Relaxed surfaces of YHfN (R-3m)

Miller indices refer to the conventional cell with roughly a = 3.3 Å, c = 32.4 Å. A slab's termination, or an adsorbate's site, needn't be the most stable one. Unless it was free, the lattice is the bulk crystal's, which may come from another functional.

A (22-49) slab (26 Hf, 26 N and 26 Y atoms), relaxed in r2SCAN:
78
Lattice="5.8041 0 0 0.9673 22.7172 0 0 0 26.8343" pbc="T T F"
Y 6.081 7.699 7.443
N 2.094 8.426 8.262
Y 5.076 18.732 8.28
Hf 3.784 9.556 8.522
Y 3.664 14.225 8.88
Hf 5.978 11.906 9.007
N 1.092 19.545 9.071
N 1.866 13.038 9.247
Y 2.985 6.586 9.251
Hf 2.778 20.698 9.308
N 4.897 8.022 9.566
Y 1.657 2.693 9.651
Hf 3.992 0.359 9.808
N 5.672 1.504 10.052
Hf 1.016 9.15 10.072
Y 2.026 17.729 10.081
N 3.918 19.171 10.354
Hf 2.916 11.645 10.562
N 4.839 12.877 10.57
Y 5.869 6.202 10.844
Y 0.946 14.268 10.946
Hf 5.841 20.302 10.856
N 2.003 7.541 11.232
Hf 0.947 0.104 11.348
N 2.857 1.342 11.357
Hf 3.944 8.721 11.575
Y 4.761 2.738 11.736
Y 4.868 17.384 11.704
Hf 5.771 11.346 12.133
N 1.035 18.723 12.058
N 1.904 12.553 12.333
Hf 2.961 19.905 12.379
Y 2.935 5.821 12.559
Y 3.869 13.902 12.557
N 4.903 7.189 12.86
Hf 4.787 22.526 12.931
N 5.736 1.022 13.124
Hf 1.009 8.372 13.141
Y 1.9 2.363 13.365
Y 1.97 17.018 13.47
Hf 2.861 11.009 13.693
N 3.937 18.359 13.711
Hf 5.854 19.572 13.903
N 4.771 12.191 13.974
Y 5.805 5.478 14.277
Y 0.935 13.56 14.275
N 1.965 6.828 14.501
Hf 1.875 22.193 14.455
Hf 3.903 8.035 14.701
N 2.834 0.658 14.777
Y 4.806 1.996 15.131
Y 4.913 16.643 15.098
Hf 5.73 10.66 15.259
N 1.013 18.039 15.477
Hf 2.922 19.276 15.487
N 1.867 11.839 15.602
Y 2.923 5.112 15.888
Y 3.804 13.178 15.991
Hf 4.8 21.796 15.978
N 4.834 6.503 16.264
Hf 0.953 7.735 16.272
N 5.755 0.21 16.481
Y 1.844 1.652 16.754
Hf 2.853 10.231 16.763
N 4.001 17.877 16.783
Hf 5.682 19.021 17.026
Y 2.212 16.687 17.184
N 4.776 11.359 17.268
Hf 2.059 21.4 17.526
N 2.004 6.342 17.588
Y 0.885 12.795 17.583
Hf 3.695 7.474 17.828
N 3.745 22.552 17.763
Y 6.009 5.155 17.955
Hf 5.889 9.825 18.312
Y 4.597 0.649 18.555
N 1.776 10.954 18.573
Y 3.593 11.682 19.391

A (31-45) slab (26 Hf, 26 N and 26 Y atoms), relaxed in r2SCAN:
78
Lattice="11.2447 0 0 1.4979 11.9889 0 0 0 26.6117" pbc="T T F"
Y 9.15 10.999 7.448
N 10.196 9.199 8.169
Y 7.86 2.279 8.302
Hf 11.027 7.322 8.571
N 8.966 0.291 8.783
Hf 2.031 4.904 8.921
Y 8.476 5.434 8.898
Y 3.995 1.099 9.074
N 3.075 3.119 9.213
Hf 11.396 10.364 9.456
N 9.334 3.437 9.618
Hf 2.451 8.063 9.686
N 3.457 6.134 9.87
Y 8.616 8.784 9.907
Y 4.843 4.204 10.128
Hf 10.275 1.504 10.163
N 9.86 6.744 10.331
Hf 2.955 11.238 10.469
Y 7.462 0.023 10.736
N 3.916 9.322 10.67
Hf 10.842 4.701 10.828
Y 5.218 7.366 10.916
Hf 2.021 2.637 11.103
N 2.978 0.59 11.234
N 10.262 9.957 11.242
Y 8.024 3.216 11.62
Hf 11.316 7.951 11.634
Y 5.706 10.521 11.713
Hf 2.49 5.818 11.909
N 9.233 1.169 12.03
N 3.558 3.814 12.195
Y 8.548 6.423 12.325
Hf 11.766 11.188 12.427
Y 4.708 1.727 12.539
Hf 2.967 9.007 12.7
N 9.737 4.4 12.782
N 4.046 7.021 13.006
Hf 10.76 2.401 13.195
Y 9.017 9.626 13.194
Hf 1.983 0.221 13.417
Y 5.223 4.985 13.418
N 10.195 7.591 13.605
N 4.503 10.212 13.83
Hf 11.273 5.605 13.911
Y 8.035 0.895 14.073
Hf 2.475 3.424 14.185
Y 5.692 8.189 14.287
N 10.683 10.798 14.417
N 3.51 1.454 14.582
Hf 11.75 8.794 14.702
Y 8.534 4.091 14.899
Hf 2.924 6.66 14.978
Y 6.216 11.396 14.991
N 9.764 2.032 15.378
N 3.979 4.655 15.37
Hf 12.22 11.975 15.509
Y 9.022 7.246 15.696
Hf 3.398 9.911 15.783
Y 5.28 2.6 15.876
N 10.324 5.289 15.942
Hf 11.285 3.374 16.143
N 4.381 7.868 16.281
Hf 2.468 1.118 16.449
Y 9.397 10.408 16.483
Y 5.625 5.828 16.704
N 10.784 8.478 16.742
Hf 11.789 6.549 16.925
N 4.907 11.175 16.993
Hf 2.844 4.247 17.156
N 11.166 11.492 17.399
Y 8.748 1.523 17.537
Y 5.764 9.178 17.713
Hf 12.209 9.708 17.69
N 3.777 2.332 17.829
Hf 3.213 7.29 18.041
Y 4.882 0.344 18.31
N 4.044 5.412 18.442
Y 5.091 3.613 19.164

A (11-23) slab (14 Hf, 14 N and 14 Y atoms), relaxed in r2SCAN:
42
Lattice="5.8041 0 0 -0.9673 11.203 0 0 0 26.4096" pbc="T T F"
Y 0.216 7.714 7.39
N 2.035 8.567 8.135
Hf 3.733 9.719 8.299
Y 4.623 3.213 8.365
Hf 1.122 0.911 8.647
N 2.823 2.05 8.808
Y 2.971 6.807 9.238
N 4.865 8.272 9.449
Hf 0.991 9.427 9.878
N -0.009 1.976 10.148
Hf 3.875 0.745 10.214
Y 1.903 3.389 10.415
Y 0.011 6.571 10.882
N 1.973 7.93 11.174
Hf 3.914 9.118 11.421
Hf 0.935 0.557 11.811
N 2.878 1.774 11.923
Y 4.835 3.136 12.065
Y 2.918 6.302 12.621
N 4.89 7.674 12.822
Hf 0.999 8.875 13.015
Hf 3.837 0.323 13.395
N -0.054 1.524 13.587
Y 1.918 2.896 13.789
Y 0.001 6.062 14.345
N 1.959 7.424 14.486
Hf 3.901 8.641 14.598
Hf 0.923 0.081 14.988
N 2.864 1.268 15.236
Y 4.825 2.627 15.527
Y 2.934 5.81 15.995
Hf 0.962 8.454 16.195
N 4.845 7.222 16.261
Hf 2.878 10.975 16.532
N -0.029 0.926 16.96
Y 1.866 2.391 17.171
N 2.014 7.148 17.601
Hf 3.715 8.288 17.763
Y 0.214 5.986 18.045
Hf 0.136 10.682 18.11
N 2.802 0.631 18.274
Y 4.621 1.484 19.02

A (01-12) slab (10 Hf, 10 N and 10 Y atoms), relaxed in r2SCAN with the first 18 atoms held:
30
Lattice="3.351 0 0 0 11.2447 0 0 0 32.8452" pbc="T T F"
N 0 1.454 12.563
Hf 1.675 8.78 12.86
Y 0 6.061 13.368
Y 1.675 2.687 13.76
Hf 0 11.213 14.267
N 1.675 7.294 14.565
N 1.675 0.955 15.422
Hf 0 8.28 15.719
Y 1.675 5.562 16.226
Y 0 2.188 16.619
Hf 1.675 10.714 17.126
N 0 6.795 17.424
N 0 0.456 18.28
Hf 1.675 7.781 18.578
Y 0 5.062 19.085
Y 1.675 1.689 19.478
Hf 0 10.215 19.985
N 1.675 6.295 20.282
Y 0 7.612 7.658
N 1.675 8.55 8.914
Hf 0 9.285 10.201
Y 1.675 6.516 10.408
Hf 1.675 0.426 11.649
N 0 7.76 11.73
N 1.675 11.234 21.115
Hf 0 7.324 21.197
Y 0 1.234 22.437
Hf 1.675 9.709 22.644
N 0 10.444 23.931
Y 1.675 0.138 25.187

A (22-49) slab (26 Hf, 26 N and 26 Y atoms), relaxed in r2SCAN:
78
Lattice="5.8041 0 0 0.9673 22.7172 0 0 0 26.0173" pbc="T T F"
Y 6.027 7.656 7.474
Hf 1.168 0.836 8.146
Y 4.672 3.169 8.163
Y 5.007 18.808 8.196
N 2.046 8.461 8.274
N 2.889 1.845 8.375
Hf 3.748 9.592 8.529
Y 3.662 14.283 8.943
N 1.023 19.508 9.023
Hf 5.968 11.956 9.05
Y 2.97 6.621 9.243
Hf 2.679 20.747 9.244
N 1.861 13.082 9.305
N 4.875 8.063 9.565
Hf 3.853 0.483 9.754
N 5.787 1.689 9.759
Y 2.004 17.746 10.01
Y 1.924 3.115 10.125
Hf 1.007 9.18 10.078
N 3.914 19.203 10.269
Hf 2.922 11.677 10.595
N 4.838 12.906 10.63
Y 5.822 6.244 10.843
Hf 5.827 20.329 10.811
Y 0.946 14.287 11.022
Hf 0.937 0.186 11.269
N 1.983 7.577 11.254
N 2.907 1.38 11.495
Hf 3.929 8.753 11.597
Y 4.831 17.4 11.622
Y 4.857 2.748 11.744
N 1.006 18.749 11.991
Hf 5.794 11.365 12.171
Hf 2.938 19.935 12.305
N 1.909 12.561 12.386
Y 2.924 5.848 12.588
Y 3.874 13.9 12.636
N 4.893 7.188 12.871
Hf 4.808 22.552 12.878
N 5.748 1.019 13.146
Hf 0.996 8.372 13.139
Y 1.912 2.36 13.429
Y 1.93 17.025 13.381
N 3.895 18.363 13.632
Hf 2.866 10.989 13.712
Hf 5.814 19.56 13.846
N 4.799 12.176 14.026
Y 5.784 5.46 14.274
Y 0.973 13.524 14.396
Hf 1.875 22.172 14.42
N 1.93 6.827 14.522
Hf 3.9 8.022 14.748
N 2.854 0.631 14.764
Y 4.858 16.637 14.996
Y 4.819 1.964 15.174
Hf 5.781 10.596 15.206
N 0.966 18.019 15.387
Hf 2.882 19.248 15.422
N 1.891 11.721 15.748
Y 2.913 5.093 15.892
Hf 4.797 21.744 15.939
Y 3.8 13.179 16.007
N 4.853 6.519 16.259
Hf 0.984 7.725 16.263
N 5.766 0.144 16.453
N 3.943 17.843 16.712
Y 1.867 1.586 16.775
Hf 3.125 10.177 16.773
N 4.781 11.417 16.994
Hf 5.64 18.969 16.967
Y 2.142 16.642 17.074
Hf 2.056 21.333 17.488
N 1.947 6.362 17.642
N 3.758 22.463 17.743
Y 0.797 12.116 17.821
Y 5.968 5.039 17.854
Hf 3.669 7.371 17.871
Y 4.613 0.552 18.543
